Relaxed structures from a DFT study of gaseous SnF4(py); name: tetrafluoro(pyridine)tin

They can include metastable forms and fragments. An ion may have rearranged or come apart. Learned potentials proposed many of the starting structures.

The neutral form of SnF4(py) (5 C, 4 F, 5 H, 1 N and 1 Sn atoms, singlet), relaxed in ωB97X-D3(BJ):
16
pbc="F F F"
Sn 0.237 -1.235 -2.206
F 1.192 0.349 -2.674
F 1.171 -2.551 -1.177
F 0.424 -2.144 -3.866
F -1.673 -1.125 -2.268
C -1.015 0.66 -0.063
C -1.144 1.406 1.101
C -0.203 1.235 2.117
C 0.834 0.321 1.932
C 0.897 -0.388 0.739
N -0.012 -0.215 -0.23
H -1.724 0.74 -0.889
H -1.974 2.108 1.204
H -0.279 1.808 3.044
H 1.591 0.154 2.701
H 1.678 -1.124 0.537

The cation of SnF4(py) (5 C, 4 F, 5 H, 1 N and 1 Sn atoms, charge +1, doublet), relaxed in ωB97X-D3(BJ):
16
pbc="F F F"
Sn 1.726 -1.119 -2.948
F 0.909 -2.055 -1.517
F 1.329 0.651 -2.405
F 0.886 -1.52 -4.564
F 3.567 -1.42 -2.95
C -0.235 1.31 0.15
C -0.88 1.802 1.292
C -1.304 0.897 2.27
C -1.097 -0.477 2.119
C -0.452 -0.941 0.965
N -0.104 0.008 0.134
H 0.149 1.902 -0.687
H -1.032 2.88 1.387
H -1.807 1.27 3.166
H -1.423 -1.204 2.868
H -0.232 -1.984 0.718

The anion of SnF4(py) (5 C, 4 F, 5 H, 1 N and 1 Sn atoms, charge -1, doublet), relaxed in ωB97X-D3(BJ):
16
pbc="F F F"
Sn 0.12 -1.548 -2.322
F 1.091 0.108 -2.709
F 1.721 -2.31 -1.301
F 0.432 -2.321 -4.127
F -1.679 -0.616 -2.61
C -1.086 0.597 0.054
C -1.178 1.403 1.191
C -0.2 1.279 2.178
C 0.833 0.358 1.993
C 0.844 -0.406 0.824
N -0.099 -0.283 -0.108
H -1.805 0.639 -0.771
H -2.001 2.116 1.293
H -0.239 1.896 3.082
H 1.623 0.232 2.737
H 1.622 -1.142 0.595

The neutral form of SnF3(py) (5 C, 3 F, 5 H, 1 N and 1 Sn atoms, doublet), relaxed in ωB97X-D3(BJ):
15
pbc="F F F"
Sn -0.22 2.827 0.336
F -1.885 2.308 1.208
F 1.348 2.585 1.509
F -0.33 2.852 -1.637
C -0.41 0.024 -1.099
C -0.371 -1.356 -1.269
C 0.145 -2.145 -0.242
C 0.603 -1.527 0.921
C 0.532 -0.143 1.016
N 0.035 0.607 0.022
H -0.794 0.7 -1.865
H -0.742 -1.796 -2.197
H 0.19 -3.233 -0.348
H 1.015 -2.106 1.75
H 0.884 0.403 1.894

The cation of SnF3(py) (5 C, 3 F, 5 H, 1 N and 1 Sn atoms, charge +1, singlet), relaxed in ωB97X-D3(BJ):
15
pbc="F F F"
Sn -0.229 2.557 0.32
F -1.872 2.896 1.135
F 1.215 2.961 1.436
F -0.155 3.19 -1.437
C -0.487 -0.072 -1.084
C -0.38 -1.437 -1.28
C 0.193 -2.223 -0.275
C 0.647 -1.618 0.901
C 0.515 -0.248 1.044
N -0.048 0.496 0.063
H -0.917 0.595 -1.836
H -0.739 -1.876 -2.214
H 0.29 -3.304 -0.41
H 1.104 -2.201 1.704
H 0.863 0.283 1.934

The anion of SnF3(py) (5 C, 3 F, 5 H, 1 N and 1 Sn atoms, charge -1, singlet), relaxed in ωB97X-D3(BJ):
15
pbc="F F F"
Sn -3.629 2.025 0.132
F -3.252 0.051 0.093
F -2.922 2.261 1.98
F -1.887 2.489 -0.751
C 1.985 0.42 -0.578
C 0.604 0.551 -0.424
C -0.125 -0.557 0.015
C 0.573 -1.738 0.277
C 1.956 -1.761 0.088
N 2.663 -0.708 -0.331
H 2.584 1.273 -0.919
H 0.081 1.489 -0.633
H -1.212 -0.483 0.14
H 0.052 -2.635 0.625
H 2.528 -2.677 0.286
